Relaxed crystal structures

Gd3HgC (Pm-3m), relaxed in r2SCAN:
{"group": "Pm-3m", "cell": {"a": 4.949}, "sites": [["Gd", "3c", 0, 0.5, 0.5], ["Hg", "1a", 0, 0, 0], ["C", "1b", 0.5, 0.5, 0.5]]}

GdC2 (I4/mmm), relaxed in r2SCAN:
{"group": "I4/mmm", "cell": {"a": 3.725, "c": 6.261}, "sites": [["Gd", "2a", 0, 0, 0], ["C", "4e", 0, 0, 0.3969]]}

Gd2Hg (I4/mmm), relaxed in r2SCAN:
{"group": "I4/mmm", "cell": {"a": 3.783, "c": 11.981}, "sites": [["Gd", "4e", 0, 0, 0.35], ["Hg", "2a", 0, 0, 0]]}

Gd3Hg5 (Cmcm), relaxed in r2SCAN:
{"group": "Cmcm", "cell": {"a": 10.103, "b": 7.787, "c": 10.203}, "sites": [["Gd", "4c", 0, 0.0787, 0.25], ["Gd", "8e", 0.2894, 0, 0], ["Hg", "4c", 0, 0.4739, 0.25], ["Hg", "8f", 0, 0.2035, 0.5327], ["Hg", "8g", 0.215, 0.7587, 0.25]]}
